Relaxed surfaces of AgGeHgCuTe4 (I-4)

Miller indices refer to the conventional cell with roughly a = 6.3 Å, c = 12.4 Å. A slab's termination, or an adsorbate's site, needn't be the most stable one. Unless it was free, the lattice is the bulk crystal's, which may come from another functional.

A (101) slab (3 Ag, 3 Cu, 3 Ge, 3 Hg and 12 Te atoms), relaxed in r2SCAN with the first 11 atoms held:
24
Lattice="6.3249 0 0 -3.1625 6.8583 0 0 0 30.5855" pbc="T T F"
Ag 3.162 3.942 12.161
Te 1.394 1.875 12.812
Hg 0 6.642 13.564
Te -1.631 4.487 14.437
Ge 0 2.484 14.967
Te 4.931 0.371 15.707
Cu 3.162 5.184 16.37
Te 1.631 3.202 16.911
Ag 3.162 1.025 17.773
Te -1.768 5.817 18.425
Hg 0 3.725 19.176
Te 1.383 4.907 7.294
Hg 2.749 2.907 8.582
Te 1.461 0.435 8.689
Ge 0.004 5.436 9.368
Te -1.322 3.273 10.181
Cu 0.08 1.167 10.695
Te 1.626 6.132 11.347
Te 4.687 1.525 20.017
Ge 3.15 6.377 20.583
Te 1.876 4.181 21.351
Cu 2.783 1.731 21.588
Ag -0.012 5.744 22.317
Te 1.073 0.407 22.817

A (101) slab (6 Ag, 6 Cu, 6 Ge, 6 Hg and 24 Te atoms), relaxed in r2SCAN with the first 26 atoms held:
48
Lattice="7.5523 0 0 -2.2554 11.4874 0 0 0 31.2371" pbc="T T F"
Cu 3.776 5.224 11.409
Cu -1.128 10.967 11.409
Te -0.031 1.701 11.951
Te 2.618 7.444 11.951
Ag 4.904 1.221 12.812
Ag 0 6.965 12.812
Te 3.767 3.693 13.464
Te -1.137 9.436 13.464
Hg 1.128 2.962 14.215
Hg 3.776 8.706 14.215
Te -0.146 5.346 15.089
Te 2.503 11.09 15.089
Ge 4.904 4.704 15.619
Ge 0 10.447 15.619
Te 0.92 1.111 16.359
Te 3.569 6.855 16.359
Cu 6.032 0.701 17.022
Cu 1.128 6.445 17.022
Te 4.873 2.922 17.563
Te -0.031 8.665 17.563
Ag 2.255 2.442 18.425
Ag 4.904 8.186 18.425
Te 1.119 4.914 19.076
Te 3.767 10.658 19.076
Hg 6.032 4.184 19.828
Hg 1.128 9.927 19.828
Te 1.841 8.416 7.708
Te 6.455 2.776 7.792
Ag 7.202 0.334 8.354
Hg -0.127 7.182 8.998
Hg 4.127 2.003 9.201
Te 2.506 4.276 9.333
Te 5.34 9.53 9.53
Ge 0.12 3.473 10.038
Ge 2.79 9.2 9.997
Te 6.238 5.572 10.801
Te 1.35 11.322 10.783
Te 2.164 0.838 20.643
Te 4.66 6.554 20.636
Ge 7.172 0.325 21.203
Ge 2.175 5.848 21.294
Te 0.752 7.988 21.949
Cu 3.451 2.481 22.04
Te 5.94 2.47 22.07
Cu 5.698 8.238 22.141
Ag 2.969 9.102 22.85
Te 2.202 4.268 23.248
Te 5.216 10.354 23.363

A (110) slab (3 Ag, 3 Cu, 3 Ge, 3 Hg and 12 Te atoms), relaxed in r2SCAN with the first 8 atoms held:
24
Lattice="7.5523 0 0 -2.2554 7.2077 0 0 0 25.8455" pbc="T T F"
Te -1.119 6.164 11.672
Hg 3.776 0 11.769
Cu -1.128 3.604 11.769
Te 3.984 2.831 11.866
Te 0.146 2.788 13.838
Ag 0 0 14.006
Ge 2.648 3.604 14.006
Te 2.679 6.236 14.173
Te 3.66 2.609 6.795
Te -0.956 6.523 7.444
Hg 5.864 3.77 7.803
Cu 3.522 0.455 8.007
Ag 2.809 3.377 9.293
Te 2.808 6.285 9.413
Ge 7.525 0.04 9.545
Te 0.092 2.661 9.735
Te 3.792 2.537 16.124
Hg -1.099 3.586 16.255
Cu 1.494 7.154 16.259
Te -0.965 6.452 16.36
Ag 2.209 3.928 17.887
Ge 7.307 0.127 18.265
Te 2.62 6.565 18.503
Te -0.086 2.651 18.749

A (112) slab (3 Ag, 3 Cu, 3 Ge, 3 Hg and 12 Te atoms), relaxed in r2SCAN with the first 8 atoms held:
24
Lattice="7.5523 0 0 0 8.9448 0 0 0 22.651" pbc="T T F"
Te 3.767 6.806 10.804
Te 7.521 4.305 10.875
Te 7.407 0.168 11.032
Te 3.569 2.139 11.074
Ge 4.904 0 11.847
Cu 1.128 2.236 11.847
Ag 4.904 4.472 11.847
Hg 1.128 6.709 11.847
Te 6.447 2.375 7.193
Te 2.558 8.713 7.183
Te 6.199 6.604 7.344
Te 2.47 4.64 7.418
Hg 3.737 2.105 8.086
Ge 7.515 4.521 8.246
Cu 3.769 6.731 8.214
Ag 0.008 8.926 8.192
Te 1.148 2.426 14.427
Te 4.868 8.815 14.517
Te 4.478 4.692 14.65
Te 0.924 6.533 14.72
Hg 5.99 2.437 14.817
Cu 6.012 6.62 14.869
Ag 2.165 8.916 14.868
Ge 2.108 4.446 15.977

A (213) slab (5 Ag, 5 Cu, 5 Ge, 5 Hg and 20 Te atoms), relaxed in r2SCAN with the first 15 atoms held:
40
Lattice="7.5523 0 0 2.6485 13.8927 0 0 0 25.8239" pbc="T T F"
Te 3.569 1.332 10.891
Ge 7.552 12.958 11.083
Te 7.521 3.475 11.261
Cu 1.128 1.225 11.663
Te 3.767 5.908 11.841
Ag 4.904 3.384 12.243
Te 7.407 8.077 12.659
Hg 1.128 5.544 12.823
Te 3.569 9.97 13.211
Ge 4.904 7.704 13.403
Te 7.521 12.113 13.581
Cu 8.68 9.863 13.983
Te 1.119 0.654 14.161
Ag 4.904 12.023 14.563
Te 4.758 2.823 14.979
Te 6.473 2.94 7.129
Te 2.439 4.948 7.933
Te 6.205 6.816 8.507
Ag 7.206 0.931 8.641
Hg 4.08 2.81 8.594
Te 2.594 8.785 8.652
Ge 7.538 4.625 8.864
Cu 3.77 6.651 9.355
Te 6.52 11.25 9.437
Ag 7.686 8.727 9.907
Hg 4.038 10.298 10.377
Te 2.578 13.077 10.564
Hg 6.057 0.223 15.275
Te 0.998 4.745 15.578
Ge 2.261 2.411 15.794
Cu 6.083 4.746 15.754
Te 4.966 6.966 15.97
Ag 2.268 7.011 16.344
Te 8.794 9.497 16.53
Hg 6.065 9.408 16.887
Te 4.648 11.66 17.368
Te 8.621 13.51 17.995
Cu 6.115 13.627 17.971
Te 2.075 1.758 18.242
Ge 2.175 11.118 18.534
